Relaxed structures from a DFT study of interstitial F in amorphous In-Ga-Zn oxide (In:Ga:Zn = 4:2:3)

They can include metastable forms and reference structures, such as a clean host or a free molecule. Learned potentials proposed many of the starting structures, and made any amorphous part.

A periodic cell (FGa16In32O96Zn24, charge -1), relaxed in r2SCAN:
169
Lattice="12.9054 0 0 0 12.9054 0 0 0 12.9054" pbc="T T T"
O 11.128 8.909 0.031
O 9.456 1.632 0.1
O 11.159 4.071 0.092
Ga 11.355 5.904 0.083
O 11.802 11.976 0.075
O 0.209 6.569 0.423
O 8.626 10.481 0.364
O 2.549 4.3 0.604
In 9.024 8.324 0.711
In 0.234 8.752 0.701
In 6.334 10.405 0.778
In 11.297 0.973 0.853
O 6.629 1.055 0.879
O 5.201 6.187 0.903
O 6.982 8.37 1.026
O 0.538 1.307 1.07
Zn 6.236 2.964 1.134
O 9.954 6.492 1.12
Ga 3.14 0.013 1.335
O 3.456 1.837 1.296
O 2.201 9.037 1.256
In 10.646 10.692 1.296
O 4.597 11.799 1.406
Zn 8.34 0.567 1.516
Zn 1.633 2.889 1.506
O 7.971 3.831 1.478
Zn 3.903 5.047 1.881
O 9.937 12.506 2.042
O 12.541 10.175 2.143
F 4.572 8.516 2.34
In 6.192 7.146 2.508
O 5.22 3.774 2.618
Zn 0.816 6.2 2.61
O 9.673 9.137 2.63
O 6.942 11.217 2.66
O 12.025 5.421 2.78
O 2.698 6.178 2.894
O 11.495 1.736 3
Zn 2.644 8.343 2.969
Zn 4.214 2.117 3.142
Ga 8.46 3.296 3.099
Ga 5.349 12.02 3.105
O 2.437 12.88 3.074
In 10.115 6.296 3.228
In 0.573 0.914 3.329
O 8.57 1.44 3.395
O 1.131 3.055 3.378
O 8.052 6.514 3.423
O 0.606 7.948 3.601
O 5.506 0.789 3.815
In 11.949 3.64 3.801
In 8.172 9.924 3.784
O 9.85 4.181 3.949
Ga 12.88 10.367 3.89
In 10.25 0.19 4.011
O 6.482 8.707 4.122
O 12.254 12.157 4.091
O 4.194 11.105 4.196
O 5.409 6.024 4.383
O 7.264 3.408 4.577
Zn 7.072 1.38 4.673
Ga 5.48 4.147 4.653
Zn 3.454 6.376 4.742
O 3.884 3.131 4.782
Ga 2.791 12.229 4.835
O 3.222 8.321 4.879
O 9.096 11.45 4.952
Ga 12.493 7.734 5.105
O 11.819 9.474 5.115
O 11.006 6.649 5.2
O 1.4 10.858 5.169
In 7.22 7.075 5.266
In 4.949 9.495 5.274
O 1.355 0.919 5.351
In 1.94 3.39 5.467
O 12.777 3.734 5.718
Zn 8.862 4.035 5.691
O 10.896 0.672 5.931
O 8.612 8.637 5.938
O 2.474 5.417 6.065
In 12.719 12.463 6.213
In 10.172 10.072 6.301
O 8.31 5.692 6.45
O 6.389 10.814 6.356
O 3.612 12.76 6.387
In 2.132 9.306 6.489
Zn 7.858 12.061 6.497
O 7.95 1.133 6.586
O 5.801 4.083 6.608
O 0.671 7.739 6.676
O 10.002 3.197 6.956
In 9.912 6.836 7.035
O 6.226 7.591 7.079
O 3.991 9.832 7.109
Ga 9.812 1.403 7.181
Zn 2.409 1.032 7.321
Zn 4.773 11.597 7.36
Zn 6.942 2.595 7.501
Ga 1.705 6.308 7.466
O 11.606 11.116 7.475
O 2.526 2.997 7.622
In 11.903 3.863 7.562
In 7.277 9.359 7.656
Zn 4.331 3.618 7.846
O 10.618 8.529 7.757
O 8.773 10.906 7.807
In 6.668 5.657 7.945
O 0.774 0.032 7.955
O 0.584 5.172 8.397
O 10.853 5.523 8.514
In 12.316 9.3 8.508
O 1.382 9.911 8.452
O 2.819 7.119 8.693
O 10.393 0.759 8.799
O 5.484 2.169 8.759
O 7.779 3.902 8.766
Zn 10.254 11.568 8.975
O 12.614 2.648 9.091
O 8.152 6.738 9.133
O 5.467 11.972 9.109
O 2.996 0.633 9.199
O 5.188 4.875 9.194
Zn 12.385 0.743 9.29
In 1.977 11.76 9.374
Ga 4.759 0.676 9.58
In 1.597 3.33 9.577
Ga 12.29 5.997 9.743
O 0.05 7.689 9.808
O 6.87 9.463 9.774
In 9.247 5.057 9.951
Zn 3.969 6.1 10.021
In 2.033 8.539 10.111
O 11.196 10.022 10.143
In 6.492 3.356 10.384
O 3.226 10.377 10.429
O 10.173 3.272 10.519
Ga 7.315 7.749 10.451
Zn 5.223 10.564 10.502
O 0.414 12.437 10.599
O 2.949 4.444 10.71
O 9.503 12.097 10.688
In 9.548 1.244 10.845
O 7.459 1.523 10.855
O 0.133 4.686 10.962
O 10.88 6.344 11.136
O 5.862 6.9 11.137
Zn 10.778 8.344 11.053
In 8.319 10.581 11.204
O 4.752 1.083 11.397
O 1.749 2.119 11.428
Ga 11.811 3.318 11.382
O 8.749 8.427 11.416
O 2.986 7.183 11.527
Zn 12.297 10.942 11.46
O 7.962 4.674 11.613
O 11.952 1.518 11.676
O 0.944 9.619 11.751
O 6.521 11.606 11.835
Ga 6.406 0.551 12.044
Ga 0.83 0.638 12.114
In 1.729 5.603 12.121
In 3.585 2.785 12.152
O 5.502 3.64 12.278
Zn 6.389 5.459 12.448
O 4.816 9.59 12.412
Zn 4.673 7.69 12.606
In 2.829 10.318 12.623
O 2.188 12.316 12.812
Zn 9.182 3.639 12.877

A periodic cell (FGa16In32O96Zn24, charge -1), relaxed in HSE06:
169
Lattice="12.9054 0 0 0 12.9054 0 0 0 12.9054" pbc="T T T"
O 11.131 8.922 0.028
O 9.489 1.626 0.085
O 11.14 4.106 0.085
Ga 11.343 5.935 0.07
O 11.781 11.982 0.063
O 0.202 6.579 0.42
O 8.621 10.5 0.355
O 2.541 4.308 0.599
In 9.032 8.352 0.72
In 0.234 8.758 0.695
In 11.317 0.967 0.849
In 6.316 10.415 0.767
O 6.645 1.065 0.862
O 5.229 6.209 0.924
O 0.546 1.306 1.072
Zn 6.237 2.972 1.133
O 9.977 6.535 1.145
O 7.004 8.41 1.077
O 2.198 9.038 1.245
Ga 3.119 0.026 1.331
O 3.453 1.845 1.291
In 10.653 10.705 1.284
O 4.578 11.819 1.398
Zn 8.36 0.586 1.502
Zn 1.645 2.888 1.526
O 7.986 3.805 1.492
Zn 3.909 5.067 1.875
O 9.951 12.512 2.042
O 12.541 10.173 2.13
F 4.592 8.514 2.389
In 6.221 7.161 2.525
O 5.218 3.778 2.619
Zn 0.803 6.214 2.617
O 9.671 9.204 2.608
O 6.907 11.241 2.632
O 12.033 5.389 2.803
O 2.694 6.179 2.903
O 11.511 1.726 3.006
Zn 2.642 8.335 2.961
Ga 8.47 3.273 3.111
Ga 5.319 12.043 3.09
O 2.434 12.888 3.071
Zn 4.215 2.129 3.15
In 10.123 6.248 3.235
In 0.574 0.902 3.34
O 8.581 1.424 3.404
O 1.141 3.033 3.402
O 8.075 6.541 3.444
O 0.593 7.951 3.602
In 8.156 9.978 3.706
O 5.506 0.798 3.811
In 11.965 3.617 3.817
Ga 12.865 10.355 3.879
In 10.259 0.171 4.007
O 9.86 4.156 3.95
O 12.251 12.146 4.086
O 6.53 8.734 4.16
O 4.191 11.123 4.195
O 5.434 6.029 4.385
O 7.27 3.399 4.577
Zn 7.077 1.377 4.673
Ga 5.492 4.154 4.655
Zn 3.47 6.391 4.744
O 3.88 3.162 4.781
Ga 2.765 12.226 4.84
O 3.237 8.332 4.87
O 9.09 11.411 4.946
Ga 12.483 7.739 5.11
O 11.795 9.467 5.093
O 11.001 6.649 5.195
O 1.393 10.832 5.151
O 1.34 0.855 5.349
In 7.234 7.081 5.286
In 4.95 9.516 5.25
In 1.955 3.437 5.479
O 12.791 3.725 5.727
Zn 8.874 4.036 5.694
O 10.88 0.641 5.924
O 2.488 5.434 6.077
O 8.629 8.556 6.065
In 12.703 12.441 6.209
In 10.165 10.031 6.305
O 6.387 10.794 6.376
O 3.606 12.753 6.382
O 8.312 5.679 6.46
In 2.137 9.307 6.471
Zn 7.871 12.029 6.504
O 7.953 1.113 6.594
O 5.812 4.067 6.611
O 0.701 7.742 6.646
O 10.024 3.179 6.944
In 9.904 6.84 7.032
O 6.225 7.557 7.095
O 3.988 9.823 7.08
Ga 9.817 1.392 7.176
Zn 2.39 1.018 7.314
Zn 4.764 11.588 7.356
Zn 6.937 2.574 7.515
Ga 1.701 6.323 7.469
O 11.594 11.101 7.455
O 2.528 2.993 7.621
In 11.905 3.872 7.56
O 10.71 8.491 7.722
In 7.261 9.334 7.66
O 8.777 10.866 7.8
O 0.761 0.004 7.947
Zn 4.342 3.608 7.851
In 6.675 5.639 7.948
O 0.573 5.187 8.389
O 1.39 9.908 8.447
O 10.843 5.514 8.517
In 12.328 9.326 8.524
O 2.81 7.121 8.703
O 10.396 0.756 8.797
O 5.48 2.163 8.775
O 7.777 3.888 8.773
Zn 10.238 11.561 8.962
O 12.632 2.654 9.061
O 5.444 11.972 9.113
O 2.989 0.602 9.185
O 5.198 4.872 9.2
O 8.144 6.715 9.158
Zn 12.393 0.754 9.276
In 1.964 11.751 9.375
Ga 4.741 0.673 9.583
In 1.589 3.343 9.571
Ga 12.279 6.01 9.736
O 0.057 7.694 9.8
O 6.87 9.456 9.771
In 9.242 5.037 9.946
Zn 3.955 6.09 10.009
In 2.029 8.535 10.113
O 11.2 10.038 10.137
In 6.492 3.351 10.386
O 3.208 10.368 10.435
O 10.176 3.26 10.518
Ga 7.318 7.75 10.455
Zn 5.211 10.562 10.497
O 0.419 12.45 10.599
O 2.929 4.449 10.705
O 9.454 12.104 10.658
In 9.537 1.24 10.836
O 7.458 1.53 10.865
O 0.12 4.695 10.959
O 10.876 6.361 11.13
Zn 10.762 8.365 11.055
O 5.866 6.913 11.153
In 8.3 10.59 11.211
O 4.75 1.1 11.392
O 1.776 2.123 11.408
Ga 11.798 3.335 11.4
O 8.735 8.446 11.428
O 2.968 7.174 11.529
Zn 12.311 10.951 11.459
O 7.96 4.661 11.605
O 11.983 1.544 11.69
O 0.943 9.618 11.754
O 6.506 11.608 11.837
Ga 6.395 0.555 12.04
Ga 0.845 0.661 12.102
In 1.714 5.601 12.118
In 3.583 2.799 12.153
O 5.495 3.646 12.27
Zn 6.38 5.463 12.435
O 4.798 9.594 12.429
Zn 4.657 7.688 12.603
In 2.816 10.323 12.621
O 2.181 12.316 12.809
Zn 9.177 3.632 12.875
